Relaxed structures from a DFT study of a free-standing (110) film of 8 cation layers cut from monoclinic (P21/c) Hf0.5Zr0.5O2; Hf and Zr in alternate planes, with 3 × (O replaced by NH) on each face per 38 Å² cell

They can include metastable forms, forms that only their symmetry keeps from distorting, and reference structures, such as a clean host or a free molecule. Many lattices were held, and may come from another functional. Learned potentials proposed many of the starting structures, and made any amorphous part.

A film (6 H, 8 Hf, 6 N, 26 O and 8 Zr atoms), relaxed in r2SCAN+rVV10:
54
Lattice="5.2694 0 0 -0.8172 7.2492 0 0 0 28.9" pbc="T T F"
H 2.554 2.112 7.023
H 1.261 6.945 7.141
H 2.116 5.572 7.238
N 3.277 2.191 7.731
N 1.992 6.481 7.671
O 0.559 2.003 8.049
Zr 4.657 3.745 8.332
O 4.59 5.797 8.317
Hf 4.492 0.441 8.425
O 1.216 4.144 9.24
Zr 1.996 2.188 9.613
Hf 1.1 6.094 9.866
O 3.813 3.411 10.029
O 0.664 0.498 10.056
N 3.294 0.47 10.051
O -0.284 5.506 11.501
O 2.337 5.555 11.506
O 1.913 2.738 11.642
Zr 4.55 0.054 11.746
Hf 3.676 3.885 12.03
O 4.534 2.043 12.322
O 1.125 0.342 12.905
Zr 1.104 5.757 13.291
Hf 1.052 2.308 13.44
O 2.939 6.858 13.607
O -0.185 4.089 13.684
O 2.449 4.011 13.77
O 2.357 1.823 15.088
O 4.989 1.756 15.165
O 1.074 6.237 15.288
Zr 3.747 3.559 15.43
Hf 3.692 0.106 15.585
O 3.708 5.535 15.967
O 0.299 3.837 16.54
Zr 1.123 1.975 16.835
Hf 0.246 5.808 17.129
O 2.92 3.116 17.248
O 5.092 0.335 17.349
O 2.466 0.274 17.355
O 1.014 2.459 18.844
O 4.139 5.331 18.802
N 1.505 5.368 18.829
Zr 2.886 7.002 19.009
Hf 2.807 3.655 19.267
O 3.61 1.724 19.605
Hf 0.149 2.119 20.521
Zr 0.318 5.405 20.47
O 0.255 0.092 20.569
O 4.246 3.829 20.818
N 1.551 3.609 21.14
N 2.032 6.605 21.237
H 2.716 0.27 21.659
H 2.77 6.154 21.769
H 2.24 3.705 21.877

A film (6 H, 8 Hf, 6 N, 26 O and 8 Zr atoms), relaxed in r2SCAN+rVV10:
54
Lattice="5.2694 0 0 -0.8172 7.2492 0 0 0 28.7" pbc="T T F"
H 1.447 2.04 7.039
H 2.118 5.591 7.029
H 1.279 6.979 6.994
N 2.011 6.485 7.497
N 0.62 1.962 7.627
O 3.33 2.173 7.75
O 4.612 5.778 8.149
Hf 4.524 0.419 8.233
Zr 4.699 3.71 8.166
O 1.228 4.121 9.085
Zr 2.048 2.163 9.461
Hf 1.103 6.084 9.696
N 3.3 0.443 9.885
O 0.662 0.52 9.865
O 3.856 3.41 9.886
O -0.276 5.52 11.33
O 2.342 5.544 11.343
O 1.924 2.733 11.472
Zr 4.553 0.056 11.579
Hf 3.689 3.89 11.867
O 4.54 2.039 12.167
O 1.139 0.344 12.732
Zr 1.113 5.758 13.124
Hf 1.062 2.306 13.273
O 2.951 6.854 13.439
O -0.175 4.092 13.514
O 2.456 4.008 13.606
O 2.367 1.82 14.921
O 5 1.755 14.998
O 1.084 6.238 15.121
Zr 3.756 3.558 15.262
Hf 3.702 0.106 15.417
O 3.717 5.534 15.799
O 0.309 3.836 16.371
Zr 1.133 1.975 16.666
Hf 0.255 5.808 16.96
O 2.929 3.116 17.08
O 2.476 0.274 17.188
O 5.101 0.334 17.18
O 4.148 5.332 18.633
O 1.022 2.458 18.675
N 1.514 5.369 18.66
Zr 2.894 7.003 18.841
Hf 2.815 3.656 19.098
O 3.619 1.724 19.435
Zr 0.327 5.406 20.301
O 0.263 0.093 20.401
Hf 0.158 2.119 20.352
O 4.254 3.83 20.647
N 1.559 3.61 20.972
N 2.038 6.608 21.069
H 2.719 0.274 21.488
H 2.778 6.162 21.602
H 2.251 3.705 21.706

A film (6 H, 8 Hf, 6 N, 26 O and 8 Zr atoms), relaxed in r2SCAN+rVV10:
54
Lattice="5.2694 0 0 -0.8172 7.2492 0 0 0 28.8" pbc="T T F"
H 2.556 2.1 6.978
H 1.262 6.933 7.096
H 2.117 5.56 7.194
N 1.994 6.47 7.626
N 3.279 2.18 7.685
O 0.561 1.991 8.003
Zr 4.659 3.733 8.287
O 4.591 5.785 8.272
Hf 4.493 0.429 8.379
O 1.218 4.132 9.195
Zr 1.997 2.176 9.568
Hf 1.101 6.082 9.822
O 0.666 0.487 10.01
N 3.295 0.458 10.006
O 3.816 3.399 9.985
O -0.284 5.496 11.454
O 2.339 5.545 11.463
O 1.912 2.73 11.596
Zr 4.551 0.043 11.698
Hf 3.676 3.875 11.984
O 4.535 2.033 12.276
O 1.128 0.334 12.856
Zr 1.103 5.748 13.25
Hf 1.049 2.296 13.396
O -0.184 4.081 13.637
O 2.942 6.851 13.562
O 2.449 3.994 13.728
O 2.355 1.807 15.055
O 4.989 1.759 15.113
O 1.07 6.234 15.237
Zr 3.75 3.544 15.379
Hf 3.682 0.1 15.532
O 3.722 5.534 15.9
O 0.307 3.829 16.508
Zr 1.134 1.983 16.803
Hf 0.202 5.792 17.092
O 2.929 3.116 17.196
O 2.454 0.213 17.343
O 5.087 0.36 17.273
O 1.095 2.439 18.824
O 1.541 5.32 18.75
N 4.185 5.344 18.809
Zr 2.942 6.993 18.94
Hf 2.908 3.636 19.248
O 3.754 1.749 19.506
Zr 0.264 5.39 20.426
Hf 0.23 2.112 20.514
O 0.337 0.105 20.679
O 4.295 3.789 20.9
N 1.621 3.645 21.044
N 2.084 6.569 21.075
H 2.757 0.21 21.541
H 2.798 6.087 21.612
H 2.254 3.794 21.822
